Relaxed crystal structures

Li2SnTeO6 (Pnn2), relaxed in r2SCAN+rVV10:
{"group": "Pnn2", "cell": {"a": 4.878, "b": 5.195, "c": 8.524}, "sites": [["Li", "2a", 0, 0, 0], ["Li", "2b", 0, 0.5, 0.3851], ["Sn", "2a", 0, 0, 0.5949], ["Te", "2b", 0, 0.5, 0.7855], ["O", "4c", 0.21, 0.1884, 0.7784], ["O", "4c", 0.2087, 0.6614, 0.6169], ["O", "4c", 0.2658, 0.1621, 0.4381]]}

NaScSnO4 (Pmc21), relaxed in r2SCAN+rVV10:
{"group": "Pmc2_1", "cell": {"a": 3.135, "b": 11.138, "c": 9.452}, "sites": [["Na", "2a", 0, 0.1054, 0], ["Na", "2b", 0.5, 0.3974, 0.4868], ["Sc", "2a", 0, 0.1375, 0.6765], ["Sc", "2a", 0, 0.3535, 0.1684], ["Sn", "2b", 0.5, 0.1414, 0.3316], ["Sn", "2b", 0.5, 0.3655, 0.8093], ["O", "2a", 0, 0.0304, 0.2754], ["O", "2a", 0, 0.2615, 0.3724], ["O", "2a", 0, 0.3315, 0.6672], ["O", "2a", 0, 0.4021, 0.9512], ["O", "2b", 0.5, 0.088, 0.5392], ["O", "2b", 0.5, 0.1818, 0.82], ["O", "2b", 0.5, 0.2281, 0.137], ["O", "2b", 0.5, 0.4617, 0.2374]]}

NaInSnO4 (Pmc21), relaxed in r2SCAN+rVV10:
{"group": "Pmc2_1", "cell": {"a": 3.168, "b": 11.285, "c": 9.521}, "sites": [["Na", "2a", 0, 0.1032, 0], ["Na", "2b", 0.5, 0.3978, 0.4852], ["In", "2a", 0, 0.1392, 0.6754], ["In", "2a", 0, 0.352, 0.1669], ["Sn", "2b", 0.5, 0.1405, 0.3323], ["Sn", "2b", 0.5, 0.3669, 0.808], ["O", "2a", 0, 0.0316, 0.2794], ["O", "2a", 0, 0.2579, 0.3766], ["O", "2a", 0, 0.3356, 0.6665], ["O", "2a", 0, 0.4059, 0.9471], ["O", "2b", 0.5, 0.0826, 0.5373], ["O", "2b", 0.5, 0.1863, 0.8249], ["O", "2b", 0.5, 0.2221, 0.1368], ["O", "2b", 0.5, 0.4624, 0.2381]]}

BaSrZrSnO6 (F-43m), relaxed in r2SCAN+rVV10:
{"group": "F-43m", "cell": {"a": 8.247}, "sites": [["Ba", "4a", 0, 0, 0], ["Sr", "4b", 0.5, 0.5, 0.5], ["Zr", "4c", 0.25, 0.25, 0.25], ["Sn", "4d", 0.75, 0.75, 0.75], ["O", "24g", 0.5017, 0.25, 0.25]]}
